Relaxed surfaces of ZnGeF6 (R-3)

Miller indices refer to the conventional cell with roughly a = 4.9 Å, c = 13.3 Å. A slab's termination, or an adsorbate's site, needn't be the most stable one. Unless it was free, the lattice is the bulk crystal's, which may come from another functional.

A (01-12) slab (18 F, 3 Ge and 3 Zn atoms), relaxed in r2SCAN+rVV10:
24
Lattice="4.8633 0 0 0 5.2458 0 0 0 24.3803" pbc="T T F"
F 1.844 2.467 6.938
F 3.966 1.655 8.136
F 3.383 4.151 8.094
Ge 2.477 2.627 8.528
Zn 0.009 0.024 8.746
F 1.645 1.086 9.069
F 1.04 3.628 9.052
F 3.078 2.802 10.24
F 4.125 0.192 10.57
F 0.811 1.895 11.68
F 1.438 4.667 11.659
Ge 0 0.369 12.19
Zn 2.432 2.991 12.19
F 3.425 1.316 12.721
F 4.052 4.088 12.701
F 0.738 0.545 13.81
F 1.785 3.18 14.141
F 3.824 2.355 15.328
F 3.218 4.897 15.311
Zn 4.855 0.713 15.634
Ge 2.386 3.356 15.852
F 0.897 4.328 16.245
F 1.48 1.832 16.287
F 3.019 3.515 17.442

A (0001) slab (36 F, 6 Ge and 6 Zn atoms), relaxed in r2SCAN+rVV10:
48
Lattice="4.8633 0 0 0 8.4235 0 0 0 27.2333" pbc="T T F"
F 1.717 0.297 8.116
F 4.08 6.774 8.138
F 3.951 1.44 8.15
F 1.674 2.853 8.161
F 4.01 4.135 8.154
F 1.423 5.586 8.215
Ge 4.799 5.351 9.034
Zn 0.012 8.319 8.968
Ge 2.443 1.654 9.075
F 3.161 0.18 10.147
F 0.958 1.435 10.207
F 0.76 6.944 10.218
F 3.2 2.681 10.32
F 0.694 4.299 10.306
F 3.462 5.648 10.256
Zn 2.423 6.975 11.329
Zn 0.017 2.844 11.447
F 4.225 1.332 12.584
F 1.668 2.951 12.58
F 3.916 4.158 12.612
F 1.763 5.504 12.556
F 4.016 7.233 12.562
F 1.453 8.309 12.555
Ge 0 0 13.617
Ge 2.432 4.212 13.617
F 0.947 4.265 14.622
F 0.638 7.091 14.649
F 3.41 0.115 14.678
F 0.847 1.19 14.671
F 3.1 2.92 14.677
F 3.195 5.473 14.653
Zn 4.846 5.579 15.786
Zn 2.44 1.448 15.904
F 4.17 4.125 16.927
F 1.663 5.742 16.914
F 4.104 1.479 17.015
F 1.401 2.776 16.978
F 3.905 6.988 17.026
F 1.702 8.243 17.086
Ge 0.064 3.073 18.2
Ge 2.42 6.77 18.158
Zn 4.851 0.105 18.265
F 3.44 2.837 19.018
F 0.783 1.65 19.096
F 0.853 4.288 19.08
F 3.189 5.57 19.073
F 0.912 6.983 19.083
F 3.146 8.127 19.117

A (01-12) slab (30 F, 5 Ge and 5 Zn atoms), relaxed in r2SCAN+rVV10 with the first 14 atoms held:
40
Lattice="4.8633 0 0 0 5.2458 0 0 0 31.4955" pbc="T T F"
F 3.397 1.29 12.683
F 4.064 4.075 12.673
F 0.667 0.549 13.853
F 1.765 3.18 14.085
F 3.898 2.439 15.255
F 3.231 4.899 15.265
Zn 0 0.737 15.748
Ge 2.432 3.36 15.748
F 1.632 1.821 16.23
F 0.965 4.281 16.241
F 3.099 3.54 17.41
F 4.196 0.926 17.643
F 1.466 0.185 18.812
F 0.799 2.645 18.823
F 1.85 2.471 6.914
F 3.974 1.649 8.108
F 3.399 4.149 8.071
Ge 2.489 2.626 8.5
Zn 0.018 0.025 8.74
F 1.657 1.089 9.05
F 1.058 3.631 9.037
F 3.097 2.8 10.211
F 4.154 0.187 10.564
F 0.805 1.899 11.696
F 1.456 4.686 11.685
Zn 2.446 2.987 12.14
Ge 0.002 0.368 12.204
Ge 4.861 1.106 19.291
Zn 2.417 3.733 19.355
F 3.407 2.035 19.811
F 4.058 4.821 19.8
F 0.709 1.287 20.932
F 1.766 3.92 21.284
F 3.207 0.385 22.446
F 3.806 3.09 22.459
Zn 4.846 1.449 22.755
Ge 2.375 4.094 22.996
F 1.464 2.571 23.425
F 0.889 5.071 23.387
F 3.014 4.25 24.582
